Relaxed point defects in RbSr4Ba3Ta4Ir4O24 (P-43m)

Each is one defect in a periodic cell, named by the atoms that it adds and removes. Nearby atoms may have rearranged, and its site needn't be the most stable one. Unless it was free, the lattice is the bulk crystal's, which may come from another functional.

One O vacancy (Ba6Ir8O47Rb2Sr8Ta8, net moment 1.1 μB), relaxed in r2SCAN:
79
Lattice="8.0313 8.0313 0 8.0313 0 8.0313 -16.0627 -16.0627 -16.0627" pbc="T T T"
O -14.031 -14.031 -16.013
O -10.061 -10.061 -16.041
Ta -14.071 -14.071 -14.155
O -10.043 -12.017 -14.054
Ta -10.02 -10.02 -14.088
O -12.105 -14.039 -13.964
O -8.061 -10.063 -14.022
O -6.018 -7.973 -13.949
Sr -11.992 -11.992 -12.058
O -10.047 -10.047 -12.086
Sr -8.081 -8.081 -12.061
Ir -6.026 -6.026 -10.343
O -6.017 -8.03 -10.197
O -4.019 -6.013 -10.18
O -8 -10.05 -10.075
Ir -10.041 -10.041 -10.051
O -2.051 -8.004 -10.061
Ta -10.023 -14.083 -10.04
O -8.071 -14.023 -10.036
O -6.024 -12.009 -10.025
Ta -6.033 -10.022 -10.042
O -4.045 -10.014 -10.031
O -2.027 -4.05 -10.046
O -5.994 -10.038 -8.075
Rb -7.999 -7.999 -8.057
O -2.08 -6.017 -8.075
Sr -0.061 -3.946 -8.085
Sr -4.066 -7.987 -8.023
Ba -4.051 -4.051 -8.045
O -2.03 -2.03 -8.018
O -5.974 -5.974 -7.908
Ta -1.992 -1.992 -6.056
O -3.986 -10.043 -6.022
O -2.031 -8.061 -5.991
O -4.036 -6.015 -5.984
Ir -2.006 -6.024 -6.018
O -2.008 -3.986 -6.048
O -0.031 -2.032 -6.024
Ir 2.006 -2.011 -6.022
O 2.03 0.021 -5.994
Ta 1.989 1.989 -6.032
O 0.058 -6.018 -5.918
O 2.023 -4.074 -5.933
O -2.012 -2.012 -4.057
O -2.052 -5.998 -3.993
Sr -4.037 -4.037 -4.046
Ba -0.033 -3.982 -4.039
O 1.99 -1.961 -3.995
Sr 0.015 0.015 -4.044
Ba 4.008 0.004 -4.021
O 1.999 1.999 -4
O 0.001 -6.017 -2.166
O 2.019 -4.019 -2.149
O -2.019 -8 -2.043
Ta -1.99 -6.033 -2.011
O -1.983 -4.045 -2
O 0.027 -2.051 -2.029
Ir -2.007 -2.007 -2.01
Ta 1.98 -1.992 -2.008
O 3.981 -2.027 -2.015
O 2.039 -0.039 -2.005
Ir 2.006 2.006 -1.998
O 4.053 2.007 -1.993
Sr 4.085 -0.061 -0.053
Sr 0.045 -4.066 0.009
O 2.014 -2.08 -0.044
O 6.025 2.037 -0.044
Ba 4.037 4.037 -0.01
Rb 8.02 8.02 -0.001
O 4.046 -2.008 1.983
O 5.999 -0.031 2.007
Ir 6.02 2.006 2.009
O 8.052 2.03 2.038
O 10.048 3.995 2.048
Ir 10.039 6.025 2.013
Ba 4.05 -0.033 3.992
O 6.07 1.99 4.036
Ba 8.036 4.008 4.011
O 10.065 5.979 4.038
